Relaxed structures from a DFT study of Ta on Mo's site beside an adatom of H in free-standing monolayer 2H-MoSe2

They can include metastable forms and reference structures, such as a clean host or a free molecule. Learned potentials proposed many of the starting structures, and made any amorphous part.

A slab (HMo35Se72Ta), relaxed in r2SCAN+rVV10:
109
Lattice="19.822 0 0 -9.911 17.1663 0 0 0 19" pbc="T T F"
Se 0.001 1.929 7.244
Se 3.323 1.911 7.189
Se 6.615 1.908 7.183
Se 9.911 1.907 7.18
Se 13.208 1.908 7.183
Se 16.5 1.911 7.188
Se -1.664 4.785 7.182
Se 1.666 4.785 7.182
Se 4.96 4.772 7.19
Se 8.261 4.77 7.18
Se 11.562 4.77 7.18
Se 14.863 4.772 7.189
Se -3.307 7.635 7.18
Se 0.001 7.628 7.187
Se 3.308 7.635 7.18
Se 6.609 7.63 7.179
Se 9.912 7.63 7.178
Se 13.214 7.63 7.179
Se -4.951 10.487 7.176
Se -1.65 10.489 7.177
Se 1.651 10.488 7.177
Se 4.953 10.487 7.176
Se 8.259 10.487 7.178
Se 11.564 10.487 7.178
Se -6.598 13.338 7.177
Se -3.3 13.348 7.177
Se 0 13.348 7.177
Se 3.301 13.348 7.177
Se 6.599 13.337 7.177
Se 9.912 13.345 7.187
Se -8.218 16.18 7.156
Se -4.945 16.211 7.185
Se -1.648 16.21 7.177
Se 1.649 16.21 7.177
Se 4.946 16.211 7.185
Se 8.22 16.181 7.156
Mo 3.325 0.004 8.846
Mo 16.498 0.004 8.845
Mo 4.97 2.861 8.847
Mo 8.264 2.863 8.838
Mo 11.559 2.863 8.838
Mo 14.853 2.861 8.846
Mo -3.307 5.74 8.846
Mo 0.001 5.72 8.845
Mo 3.308 5.74 8.846
Mo 6.614 5.726 8.84
Mo 9.912 5.724 8.837
Mo 13.21 5.727 8.84
Mo -4.956 8.585 8.837
Mo -1.655 8.586 8.839
Mo 1.656 8.586 8.839
Mo 4.957 8.585 8.837
Mo 8.26 8.582 8.836
Mo 11.563 8.582 8.836
Mo -6.6 11.435 8.836
Mo -3.3 11.441 8.835
Mo 0.001 11.441 8.835
Mo 3.301 11.441 8.835
Mo 6.601 11.435 8.835
Mo 9.912 11.436 8.836
Mo -8.24 14.28 8.841
Mo -4.949 14.297 8.838
Mo -1.649 14.302 8.835
Mo 1.65 14.302 8.835
Mo 4.95 14.297 8.837
Mo 8.242 14.28 8.84
Ta 9.912 17.068 8.839
Mo -3.291 17.164 8.839
Mo 0.001 17.163 8.836
Mo 3.292 17.164 8.839
Mo 1.724 2.914 8.857
Mo 18.099 2.914 8.857
Se 0.001 1.931 10.372
Se 3.341 1.903 10.511
Se 6.624 1.905 10.499
Se 9.912 1.905 10.495
Se 13.199 1.905 10.499
Se 16.482 1.903 10.51
Se -1.669 4.806 10.515
Se 1.67 4.806 10.516
Se 4.968 4.777 10.499
Se 8.264 4.771 10.496
Se 11.559 4.771 10.496
Se 14.856 4.777 10.499
Se -3.309 7.645 10.5
Se 0.001 7.637 10.495
Se 3.31 7.646 10.501
Se 6.611 7.634 10.495
Se 9.912 7.631 10.493
Se 13.212 7.633 10.495
Se -4.951 10.489 10.495
Se -1.65 10.492 10.495
Se 1.651 10.492 10.495
Se 4.952 10.489 10.495
Se 8.258 10.487 10.493
Se 11.565 10.487 10.493
Se -6.594 13.333 10.497
Se -3.298 13.347 10.494
Se 0.001 13.348 10.492
Se 3.299 13.347 10.494
Se 6.596 13.333 10.497
Se 9.912 13.339 10.491
Se -8.213 16.171 10.527
Se -4.938 16.206 10.496
Se -1.645 16.207 10.496
Se 1.647 16.207 10.496
Se 4.94 16.206 10.495
Se 8.214 16.171 10.527
H 0.001 2.064 11.844

A slab (HMo35Se72Ta), relaxed in r2SCAN+rVV10:
109
Lattice="19.822 0 0 -9.911 17.1663 0 0 0 19" pbc="T T F"
Se 6.608 1.907 7.744
Se 9.913 1.907 7.749
Se 4.956 4.769 7.744
Se 8.259 4.767 7.743
Se 11.563 4.764 7.749
Se -3.302 7.629 7.746
Se 0.003 7.631 7.745
Se 3.306 7.633 7.744
Se 6.607 7.629 7.745
Se 9.909 7.627 7.745
Se 13.216 7.626 7.745
Se -4.953 10.488 7.743
Se -1.648 10.491 7.742
Se 1.656 10.491 7.746
Se 11.562 10.488 7.749
Se -3.301 13.351 7.743
Se 0.006 13.352 7.748
Se -8.24 16.198 7.749
Se -4.949 16.212 7.746
Se -1.648 16.211 7.743
Se -0.003 1.939 7.756
Se 3.303 1.909 7.755
Se 13.219 1.903 7.769
Se 16.522 1.891 7.811
Se -1.652 4.774 7.76
Se 1.657 4.775 7.751
Se 14.868 4.762 7.761
Se 4.958 10.49 7.755
Se 8.254 10.489 7.757
Se -6.608 13.347 7.753
Se 6.607 13.349 7.782
Se 3.31 13.35 7.764
Se 9.903 13.35 7.776
Se 1.656 16.212 7.759
Se 4.96 16.213 7.808
Se 8.23 16.196 7.804
Ta 0.02 0.014 9.443
Mo 3.329 0.003 9.412
Mo 9.907 -0.001 9.407
Mo 13.196 0.001 9.435
Mo -1.653 2.89 9.436
Mo 1.668 2.881 9.418
Mo 4.961 2.864 9.403
Mo 8.259 2.861 9.401
Mo 11.559 2.86 9.413
Mo 14.856 2.867 9.435
Mo -3.303 5.732 9.413
Mo 0.005 5.732 9.409
Mo 3.308 5.731 9.404
Mo 6.608 5.721 9.401
Mo 9.909 5.72 9.402
Mo 13.212 5.723 9.407
Mo -4.953 8.583 9.401
Mo -1.649 8.586 9.402
Mo 1.654 8.585 9.403
Mo 4.955 8.58 9.406
Mo 8.258 8.577 9.406
Mo 11.564 8.578 9.402
Mo -6.6 11.436 9.404
Mo -3.299 11.442 9.4
Mo 0.002 11.443 9.403
Mo 3.302 11.437 9.413
Mo 6.601 11.434 9.425
Mo 9.912 11.429 9.416
Mo -4.949 14.302 9.404
Mo -1.648 14.304 9.401
Mo 1.65 14.301 9.415
Mo 4.949 14.289 9.442
Mo 11.573 14.283 9.422
Mo -3.295 17.163 9.401
Mo 8.251 14.267 9.457
Mo 6.593 17.156 9.495
Se 3.318 1.912 11.066
Se 6.61 1.906 11.058
Se 9.902 1.908 11.064
Se 13.196 1.917 11.087
Se 0.017 1.962 11.111
Se 16.516 1.98 11.099
Se -1.647 4.802 11.078
Se 1.664 4.787 11.069
Se 4.959 4.77 11.06
Se 8.257 4.767 11.059
Se 11.557 4.773 11.064
Se 14.859 4.791 11.074
Se -3.302 7.641 11.063
Se 0.003 7.639 11.062
Se 3.304 7.631 11.063
Se 6.607 7.623 11.062
Se 9.912 7.624 11.06
Se 13.215 7.632 11.06
Se -4.948 10.488 11.06
Se -1.65 10.491 11.059
Se 1.646 10.485 11.064
Se 4.948 10.474 11.073
Se 8.261 10.472 11.072
Se 11.573 10.477 11.064
Se -6.59 13.337 11.068
Se -3.299 13.348 11.059
Se -0.006 13.346 11.064
Se 3.284 13.329 11.081
Se 6.595 13.317 11.104
Se 9.936 13.312 11.087
Se -8.198 16.192 11.102
Se -4.937 16.21 11.063
Se -1.654 16.209 11.062
Se 1.622 16.207 11.077
Se 4.863 16.171 11.114
Se 8.388 16.115 11.201
H 6.876 16.843 11.258

A slab (HMo35Se72Ta), relaxed in r2SCAN+rVV10:
109
Lattice="19.822 0 0 -9.911 17.1663 0 0 0 19" pbc="T T F"
Se 3.32 1.903 7.188
Se 6.621 1.901 7.178
Se 9.92 1.901 7.179
Se 13.22 1.902 7.19
Se 16.516 1.915 7.189
Se 0.018 1.951 7.157
Se -1.645 4.771 7.186
Se 1.67 4.776 7.178
Se 4.968 4.764 7.178
Se 8.27 4.762 7.179
Se 11.571 4.762 7.18
Se 14.873 4.767 7.183
Se -3.292 7.627 7.178
Se 0.012 7.627 7.178
Se 3.315 7.627 7.177
Se 6.618 7.621 7.179
Se 9.921 7.621 7.18
Se 13.226 7.623 7.18
Se -4.941 10.482 7.178
Se -1.638 10.485 7.178
Se 1.664 10.486 7.178
Se 4.963 10.478 7.18
Se 8.268 10.479 7.19
Se 11.576 10.477 7.184
Se -6.59 13.337 7.186
Se -3.289 13.344 7.178
Se 0.013 13.345 7.178
Se 3.316 13.346 7.188
Se 6.611 13.326 7.183
Se 9.928 13.327 7.189
Se -8.2 16.187 7.156
Se -4.928 16.205 7.178
Se -1.637 16.204 7.177
Se 1.656 16.206 7.18
Se 4.945 16.209 7.182
Se 8.251 16.195 7.245
Ta 0.096 0.042 8.839
Mo -1.655 2.87 8.846
Mo 1.675 2.882 8.841
Mo 4.974 2.858 8.837
Mo 8.27 2.855 8.836
Mo 11.567 2.857 8.84
Mo 14.87 2.867 8.847
Mo -3.297 5.727 8.839
Mo 0.015 5.725 8.838
Mo 3.319 5.726 8.836
Mo 6.619 5.716 8.836
Mo 9.92 5.715 8.837
Mo 13.221 5.718 8.839
Mo -4.942 8.578 8.837
Mo -1.64 8.58 8.836
Mo 1.664 8.58 8.836
Mo 4.965 8.574 8.838
Mo 8.269 8.569 8.84
Mo 11.574 8.571 8.839
Mo -6.589 11.428 8.84
Mo -3.289 11.437 8.836
Mo 0.013 11.439 8.835
Mo 3.314 11.433 8.839
Mo 6.604 11.425 8.847
Mo 9.929 11.425 8.847
Mo -8.242 14.279 8.846
Mo -4.934 14.298 8.838
Mo -1.637 14.297 8.836
Mo 1.658 14.3 8.839
Mo 4.968 14.3 8.846
Mo -6.565 17.156 8.841
Mo -3.281 17.158 8.836
Mo 0.008 17.16 8.837
Mo 3.297 17.154 8.846
Mo 16.447 0.029 8.857
Mo 8.26 14.21 8.858
Se 8.249 16.195 10.372
Se 3.325 1.906 10.492
Se 6.622 1.901 10.494
Se 9.917 1.901 10.496
Se 13.212 1.906 10.499
Se 16.514 1.934 10.511
Se 0.023 1.961 10.528
Se -1.643 4.779 10.496
Se 1.673 4.781 10.498
Se 4.969 4.765 10.494
Se 8.269 4.761 10.493
Se 11.569 4.764 10.496
Se 14.871 4.777 10.499
Se -3.291 7.63 10.496
Se 0.012 7.629 10.494
Se 3.314 7.626 10.495
Se 6.616 7.618 10.496
Se 9.922 7.618 10.496
Se 13.227 7.624 10.495
Se -4.937 10.481 10.496
Se -1.638 10.485 10.493
Se 1.66 10.484 10.495
Se 4.955 10.47 10.501
Se 8.268 10.469 10.499
Se 11.584 10.471 10.5
Se -6.582 13.334 10.496
Se -3.286 13.342 10.494
Se 0.01 13.343 10.495
Se 3.308 13.341 10.495
Se 6.595 13.311 10.517
Se 9.943 13.315 10.511
Se -8.19 16.187 10.528
Se -4.922 16.204 10.498
Se -1.638 16.203 10.495
Se 1.645 16.203 10.501
Se 4.925 16.203 10.516
H 8.134 16.127 11.844

A slab (HMo35Se72Ta, charge +1, net moment 1 μB), relaxed in HSE06:
109
Lattice="19.6876 0 0 -9.8438 17.05 0 0 0 19" pbc="T T F"
Se 3.301 1.903 7.2
Se 6.574 1.898 7.189
Se 9.844 1.894 7.186
Se 13.114 1.898 7.189
Se 16.389 1.902 7.202
Se 4.927 4.739 7.199
Se 8.204 4.739 7.186
Se 11.484 4.739 7.187
Se 14.761 4.739 7.2
Se -1.655 4.757 7.19
Se 1.656 4.756 7.191
Se -3.284 7.584 7.188
Se 0 7.573 7.198
Se 3.285 7.585 7.188
Se 6.566 7.578 7.186
Se 9.844 7.575 7.183
Se 13.122 7.579 7.186
Se -4.917 10.414 7.182
Se -1.641 10.418 7.185
Se 1.641 10.418 7.186
Se 4.917 10.414 7.181
Se 8.2 10.414 7.185
Se 11.487 10.413 7.184
Se -6.556 13.248 7.191
Se 6.556 13.247 7.19
Se 9.845 13.248 7.189
Se -3.276 13.258 7.183
Se 0 13.257 7.183
Se 3.276 13.258 7.183
Se -8.154 16.071 7.158
Se -4.907 16.102 7.192
Se -1.637 16.102 7.185
Se 1.638 16.102 7.186
Se 4.905 16.101 7.191
Se 8.153 16.072 7.162
Se 0 1.924 7.262
Mo 3.307 0.004 8.849
Mo 6.575 0.003 8.841
Mo 13.115 0.004 8.842
Mo 16.376 -0.001 8.85
Mo 4.942 2.838 8.85
Mo 8.21 2.845 8.84
Mo 11.478 2.844 8.84
Mo 3.286 5.704 8.85
Mo 6.569 5.689 8.841
Mo 9.844 5.684 8.838
Mo 13.12 5.69 8.842
Mo -4.923 8.526 8.839
Mo -1.644 8.529 8.841
Mo 1.645 8.529 8.841
Mo 4.923 8.527 8.839
Mo 8.208 8.523 8.837
Mo 11.48 8.523 8.837
Mo -6.553 11.352 8.837
Mo -3.281 11.365 8.837
Mo 0 11.364 8.837
Mo 3.283 11.366 8.837
Mo 6.552 11.352 8.837
Mo 9.844 11.357 8.838
Mo -4.91 14.201 8.839
Mo -1.637 14.206 8.837
Mo 1.637 14.205 8.837
Mo 4.91 14.202 8.839
Mo 8.2 14.183 8.843
Mo 11.488 14.185 8.843
Ta 9.849 16.939 8.844
Mo 0 17.048 8.838
Mo 14.747 2.837 8.85
Mo 1.719 2.905 8.866
Mo 17.97 2.91 8.867
Mo -3.285 5.702 8.851
Mo 0 5.676 8.852
Se 0.001 1.925 10.373
Se 3.324 1.893 10.509
Se 6.585 1.894 10.497
Se 9.843 1.892 10.491
Se 13.103 1.895 10.498
Se 16.366 1.892 10.508
Se 4.937 4.745 10.494
Se 8.208 4.74 10.492
Se 11.48 4.739 10.491
Se 14.751 4.745 10.495
Se -1.662 4.784 10.521
Se 1.663 4.781 10.519
Se -3.288 7.596 10.498
Se 0 7.586 10.491
Se 3.288 7.597 10.498
Se 6.568 7.582 10.49
Se 9.844 7.576 10.49
Se 13.12 7.583 10.491
Se -4.917 10.416 10.492
Se -1.641 10.424 10.49
Se 1.641 10.423 10.49
Se 4.917 10.416 10.493
Se 8.2 10.413 10.489
Se 11.488 10.412 10.489
Se -6.552 13.242 10.488
Se 6.552 13.241 10.488
Se 9.844 13.24 10.493
Se -3.273 13.257 10.491
Se 0 13.257 10.489
Se 3.273 13.257 10.491
Se -8.146 16.059 10.532
Se -4.899 16.096 10.493
Se -1.634 16.099 10.491
Se 1.634 16.099 10.49
Se 4.897 16.094 10.496
Se 8.146 16.059 10.528
H -0.004 2.046 11.842

A slab (HMo35Se72Ta, charge +1, net moment 1 μB), relaxed in HSE06:
109
Lattice="19.6876 0 0 -9.8438 17.05 0 0 0 19" pbc="T T F"
Se 6.568 1.898 7.747
Se 4.926 4.74 7.749
Se 1.645 4.766 7.739
Se 6.564 7.58 7.75
Se -4.92 10.414 7.747
Se -1.639 10.42 7.749
Se -4.895 16.091 7.734
Se -0.003 1.937 7.777
Se 3.278 1.896 7.776
Se 9.849 1.896 7.753
Se 13.125 1.892 7.774
Se 16.402 1.88 7.82
Se -1.648 4.746 7.766
Se 8.204 4.737 7.751
Se 11.484 4.734 7.755
Se 14.764 4.731 7.769
Se -3.284 7.58 7.751
Se -0.001 7.581 7.755
Se 3.285 7.583 7.753
Se 9.842 7.576 7.75
Se 13.123 7.575 7.751
Se 1.643 10.421 7.752
Se 4.923 10.419 7.762
Se 8.197 10.416 7.763
Se 11.482 10.415 7.756
Se -6.565 13.251 7.76
Se -3.279 13.258 7.751
Se 0.005 13.261 7.753
Se 3.285 13.26 7.771
Se 6.562 13.258 7.794
Se 9.831 13.254 7.781
Se -8.174 16.088 7.769
Se -1.635 16.103 7.752
Se 1.643 16.103 7.766
Se 4.925 16.106 7.82
Se 8.154 16.077 7.79
Mo 6.564 0.001 9.4
Mo 9.841 0.004 9.407
Mo 13.102 0.005 9.437
Mo 4.934 2.848 9.403
Mo 8.206 2.84 9.401
Mo 11.48 2.845 9.414
Mo 14.749 2.848 9.437
Mo -1.655 2.877 9.438
Mo 1.656 2.921 9.419
Mo -3.283 5.698 9.414
Mo 0.006 5.689 9.411
Mo 3.283 5.686 9.404
Mo 6.562 5.688 9.401
Mo 9.843 5.683 9.402
Mo 13.12 5.686 9.408
Mo -4.923 8.525 9.402
Mo -1.644 8.528 9.403
Mo 1.641 8.53 9.403
Mo 4.925 8.522 9.406
Mo 8.203 8.518 9.406
Mo 11.483 8.519 9.402
Mo -6.553 11.356 9.405
Mo -3.282 11.363 9.4
Mo 0 11.366 9.403
Mo 3.278 11.359 9.413
Mo 6.557 11.353 9.426
Mo 9.841 11.35 9.417
Mo -4.917 14.211 9.404
Mo -1.638 14.205 9.401
Mo 1.636 14.205 9.415
Mo 4.912 14.193 9.444
Mo 11.488 14.176 9.423
Mo -6.489 17.023 9.411
Ta 9.814 17.039 9.444
Mo 8.202 14.175 9.46
Mo 6.553 17.042 9.501
Se 3.292 1.899 11.045
Se 6.57 1.897 11.054
Se 9.836 1.897 11.06
Se 13.1 1.907 11.084
Se 0.019 1.96 11.094
Se 16.395 1.974 11.096
Se 4.929 4.741 11.055
Se 8.203 4.737 11.051
Se 11.477 4.743 11.059
Se -1.642 4.775 11.075
Se 1.653 4.779 11.081
Se 14.754 4.762 11.068
Se -3.284 7.592 11.06
Se -0.001 7.59 11.055
Se 3.283 7.582 11.054
Se 6.564 7.573 11.058
Se 9.845 7.572 11.055
Se 13.123 7.581 11.055
Se -4.916 10.414 11.056
Se -1.642 10.421 11.053
Se 1.633 10.415 11.06
Se 4.913 10.403 11.067
Se 8.203 10.398 11.068
Se 11.494 10.404 11.057
Se -6.547 13.242 11.061
Se 3.258 13.238 11.077
Se 6.548 13.224 11.096
Se 9.866 13.215 11.085
Se -3.277 13.255 11.051
Se -0.008 13.255 11.059
Se -8.132 16.081 11.082
Se -4.883 16.09 11.075
Se -1.642 16.101 11.052
Se 1.608 16.098 11.072
Se 4.823 16.063 11.107
Se 8.317 15.992 11.222
H 6.822 16.749 11.266

A slab (HMo35Se72Ta), relaxed in HSE06:
109
Lattice="19.6876 0 0 -9.8438 17.05 0 0 0 19" pbc="T T F"
Se 0.003 1.925 7.739
Se 6.563 1.896 7.733
Se 9.843 1.895 7.721
Se 13.125 1.895 7.723
Se 16.408 1.894 7.74
Se -1.644 4.741 7.731
Se 1.647 4.741 7.737
Se 4.923 4.735 7.732
Se 8.204 4.736 7.722
Se 11.484 4.736 7.719
Se 14.765 4.736 7.723
Se -3.282 7.581 7.72
Se 0 7.578 7.724
Se 3.282 7.58 7.723
Se 6.563 7.578 7.723
Se 9.844 7.577 7.722
Se 13.124 7.578 7.721
Se -4.922 10.419 7.725
Se -1.643 10.422 7.721
Se 1.639 10.42 7.72
Se 4.92 10.418 7.723
Se 8.205 10.419 7.732
Se 11.483 10.419 7.733
Se -6.569 13.258 7.748
Se -3.289 13.266 7.733
Se -0.004 13.262 7.721
Se 3.281 13.261 7.724
Se 6.562 13.253 7.736
Se -4.922 16.109 7.748
Se -1.641 16.103 7.725
Se 1.637 16.102 7.72
Se 4.916 16.103 7.73
Se 8.179 16.085 7.739
Se 3.282 1.893 7.758
Se 9.845 13.261 7.758
Se -8.166 16.081 7.759
Ta 0.003 -0.002 9.417
Mo 3.311 0.012 9.421
Mo 6.577 0.002 9.385
Mo 9.845 0 9.372
Mo 13.114 -0.001 9.374
Mo 16.379 0.003 9.393
Mo 4.931 2.847 9.392
Mo 8.208 2.844 9.375
Mo 11.483 2.843 9.37
Mo 14.76 2.845 9.378
Mo 1.66 2.865 9.402
Mo 18.03 2.863 9.393
Mo -3.286 5.693 9.374
Mo 0 5.691 9.38
Mo 3.286 5.695 9.38
Mo 6.566 5.685 9.375
Mo 9.845 5.683 9.371
Mo 13.124 5.684 9.371
Mo -4.921 8.524 9.372
Mo -1.642 8.528 9.372
Mo 1.64 8.528 9.372
Mo 4.921 8.526 9.373
Mo 8.203 8.521 9.375
Mo 11.485 8.52 9.375
Mo -3.281 11.365 9.376
Mo -0.002 11.368 9.371
Mo 3.278 11.365 9.372
Mo 6.555 11.357 9.38
Mo 9.844 11.357 9.391
Mo 13.131 11.353 9.385
Mo -4.921 14.208 9.394
Mo -1.64 14.209 9.376
Mo 1.637 14.208 9.371
Mo 4.915 14.205 9.38
Mo 8.193 14.18 9.402
Mo 11.488 14.177 9.42
Se 6.579 1.9 11.034
Se 9.848 1.895 11.022
Se 13.118 1.896 11.023
Se 16.39 1.904 11.036
Se 4.93 4.749 11.031
Se 8.208 4.738 11.024
Se 11.485 4.736 11.021
Se 14.761 4.742 11.024
Se -1.653 4.761 11.033
Se 1.649 4.766 11.038
Se -3.282 7.583 11.024
Se -0.001 7.587 11.025
Se 3.281 7.588 11.027
Se 6.562 7.578 11.024
Se 9.844 7.572 11.024
Se 13.127 7.574 11.022
Se -4.913 10.408 11.029
Se -1.639 10.42 11.023
Se 1.637 10.421 11.022
Se 4.913 10.414 11.027
Se 8.196 10.406 11.031
Se 11.488 10.403 11.034
Se 6.541 13.239 11.038
Se -3.272 13.256 11.031
Se 0.001 13.259 11.023
Se 3.272 13.257 11.025
Se -1.626 16.101 11.029
Se 1.635 16.101 11.024
Se 4.894 16.101 11.033
Se 3.3 1.921 11.056
Se -0.005 1.992 11.074
Se -6.541 13.222 11.051
Se 9.83 13.232 11.056
Se -4.877 16.103 11.051
Se 8.116 16.058 11.073
Se -8.034 16.005 11.154
H -9.455 16.833 11.281

A slab (HMo35Se72Ta), relaxed in HSE06:
109
Lattice="19.6876 0 0 -9.8438 17.05 0 0 0 19" pbc="T T F"
Se 3.301 1.899 7.199
Se 6.571 1.896 7.191
Se 9.844 1.894 7.188
Se 13.117 1.896 7.192
Se 16.387 1.899 7.2
Se 4.926 4.741 7.198
Se 8.205 4.738 7.188
Se 11.483 4.738 7.188
Se 14.763 4.74 7.199
Se -1.654 4.753 7.193
Se 1.655 4.754 7.193
Se -3.284 7.584 7.188
Se 0 7.575 7.197
Se 3.285 7.584 7.188
Se 6.564 7.578 7.187
Se 9.844 7.578 7.186
Se 13.124 7.578 7.187
Se -4.917 10.416 7.184
Se -1.639 10.417 7.185
Se 1.639 10.418 7.186
Se 4.918 10.416 7.185
Se 8.202 10.416 7.185
Se 11.486 10.416 7.185
Se -6.552 13.246 7.185
Se 6.552 13.246 7.186
Se -3.278 13.258 7.185
Se 0 13.258 7.186
Se 3.278 13.258 7.186
Se 9.844 13.255 7.196
Se -8.157 16.067 7.161
Se -4.91 16.102 7.193
Se -1.636 16.1 7.185
Se 1.637 16.1 7.186
Se 4.91 16.102 7.195
Se 8.156 16.068 7.162
Se 0 1.925 7.251
Mo 3.305 0.005 8.847
Mo 6.576 -0.002 8.84
Mo 13.112 -0.002 8.841
Mo 16.382 0.005 8.849
Mo 4.938 2.842 8.849
Mo 8.208 2.844 8.839
Mo 11.48 2.844 8.84
Mo 14.75 2.842 8.849
Mo -3.285 5.703 8.848
Mo 0 5.682 8.849
Mo 3.286 5.703 8.848
Mo 6.569 5.688 8.841
Mo 9.844 5.685 8.838
Mo 13.119 5.688 8.841
Mo -4.923 8.527 8.838
Mo -1.644 8.528 8.84
Mo 1.644 8.528 8.841
Mo 4.923 8.527 8.839
Mo 8.204 8.524 8.836
Mo 11.485 8.524 8.836
Mo -6.555 11.356 8.836
Mo -3.278 11.364 8.836
Mo 0 11.364 8.836
Mo 3.278 11.364 8.837
Mo 6.555 11.356 8.837
Mo 9.844 11.358 8.837
Mo -8.183 14.18 8.842
Mo -4.915 14.2 8.839
Mo -1.638 14.206 8.837
Mo 1.638 14.206 8.837
Mo 4.915 14.199 8.84
Mo 8.183 14.18 8.842
Mo 0 17.047 8.838
Ta 9.844 16.953 8.841
Mo 1.713 2.897 8.861
Mo 17.975 2.896 8.862
Se 0.001 1.925 10.372
Se 3.321 1.89 10.505
Se 6.58 1.892 10.494
Se 9.844 1.893 10.489
Se 13.108 1.893 10.495
Se 16.367 1.89 10.506
Se 4.935 4.746 10.494
Se 8.208 4.739 10.49
Se 11.48 4.739 10.49
Se 14.754 4.746 10.494
Se -1.66 4.777 10.512
Se 1.661 4.777 10.512
Se -3.288 7.595 10.496
Se 0 7.586 10.49
Se 3.288 7.595 10.496
Se 6.566 7.582 10.49
Se 9.844 7.579 10.487
Se 13.122 7.582 10.489
Se -4.918 10.418 10.489
Se -1.639 10.422 10.489
Se 1.639 10.422 10.49
Se 4.918 10.418 10.489
Se 8.202 10.416 10.487
Se 11.487 10.416 10.487
Se -6.549 13.24 10.492
Se 6.549 13.241 10.492
Se 9.844 13.249 10.484
Se -3.276 13.256 10.488
Se 0 13.258 10.487
Se 3.275 13.256 10.489
Se -8.15 16.057 10.525
Se -4.904 16.096 10.49
Se -1.634 16.097 10.491
Se 1.634 16.097 10.491
Se 4.903 16.095 10.491
Se 8.151 16.057 10.526
H -0.003 2.061 11.839

A slab (HMo35Se72Ta, charge +2), relaxed in HSE06:
109
Lattice="19.6876 0 0 -9.8438 17.05 0 0 0 19" pbc="T T F"
Se 3.299 1.906 7.196
Se 6.576 1.899 7.183
Se 9.844 1.892 7.178
Se 13.113 1.9 7.182
Se 16.392 1.904 7.198
Se 4.927 4.737 7.194
Se 8.204 4.74 7.18
Se 11.485 4.739 7.181
Se 14.761 4.737 7.195
Se -1.655 4.759 7.186
Se 1.658 4.756 7.188
Se -3.282 7.583 7.183
Se 0 7.57 7.194
Se 3.284 7.584 7.182
Se 6.567 7.579 7.18
Se 9.844 7.572 7.175
Se 13.121 7.58 7.18
Se -4.917 10.412 7.174
Se -1.642 10.419 7.18
Se 1.643 10.418 7.18
Se 4.917 10.412 7.173
Se 8.199 10.413 7.178
Se 11.49 10.412 7.177
Se 6.56 13.248 7.188
Se 9.844 13.244 7.18
Se -6.559 13.25 7.188
Se -3.273 13.258 7.175
Se 0 13.255 7.175
Se 3.275 13.259 7.176
Se -8.152 16.076 7.155
Se -4.906 16.101 7.186
Se -1.638 16.103 7.179
Se 1.64 16.103 7.18
Se 4.904 16.1 7.183
Se 8.152 16.076 7.157
Se -0.001 1.923 7.265
Mo 3.31 0.005 8.847
Mo 6.573 0.005 8.836
Mo 13.118 0.007 8.836
Mo 16.372 -0.001 8.846
Mo 4.942 2.835 8.846
Mo 8.213 2.847 8.834
Mo 11.475 2.844 8.834
Mo 14.748 2.834 8.846
Mo -3.286 5.701 8.847
Mo 3.288 5.705 8.847
Mo 6.567 5.689 8.837
Mo 9.844 5.682 8.832
Mo 13.121 5.691 8.837
Mo -4.922 8.525 8.834
Mo -1.643 8.53 8.837
Mo 1.644 8.529 8.837
Mo 4.924 8.526 8.834
Mo 8.211 8.523 8.831
Mo 11.477 8.522 8.832
Mo 6.549 11.349 8.832
Mo -6.551 11.351 8.832
Mo -3.284 11.367 8.831
Mo 0.001 11.363 8.831
Mo 3.286 11.367 8.831
Mo 9.846 11.354 8.833
Mo -4.906 14.2 8.834
Mo -1.634 14.206 8.831
Mo 1.634 14.205 8.831
Mo 4.909 14.202 8.834
Mo 8.211 14.188 8.839
Mo 11.477 14.189 8.839
Ta 9.846 16.931 8.844
Mo 0.001 17.047 8.832
Mo 1.722 2.91 8.867
Mo 17.968 2.916 8.867
Mo 0.001 5.672 8.85
Se 0 1.924 10.375
Se 3.326 1.895 10.51
Se 6.589 1.895 10.494
Se 9.844 1.89 10.488
Se 13.101 1.896 10.494
Se 16.366 1.893 10.508
Se 4.938 4.744 10.491
Se 8.208 4.74 10.488
Se 11.481 4.74 10.488
Se 14.75 4.743 10.492
Se -1.663 4.788 10.523
Se 1.667 4.785 10.52
Se -3.287 7.597 10.495
Se 0.001 7.585 10.488
Se 3.288 7.598 10.495
Se 6.57 7.583 10.486
Se 9.844 7.573 10.488
Se 13.119 7.584 10.487
Se -4.917 10.414 10.49
Se -1.642 10.425 10.486
Se 1.644 10.424 10.486
Se 4.917 10.414 10.491
Se 8.199 10.412 10.485
Se 11.491 10.411 10.486
Se -6.554 13.243 10.481
Se 6.555 13.242 10.481
Se 9.844 13.235 10.493
Se -3.27 13.257 10.488
Se 0 13.256 10.486
Se 3.272 13.258 10.487
Se -8.142 16.061 10.532
Se -4.895 16.093 10.491
Se -1.634 16.1 10.486
Se 1.636 16.099 10.485
Se 4.894 16.092 10.494
Se 8.142 16.062 10.529
H 0 2.035 11.845
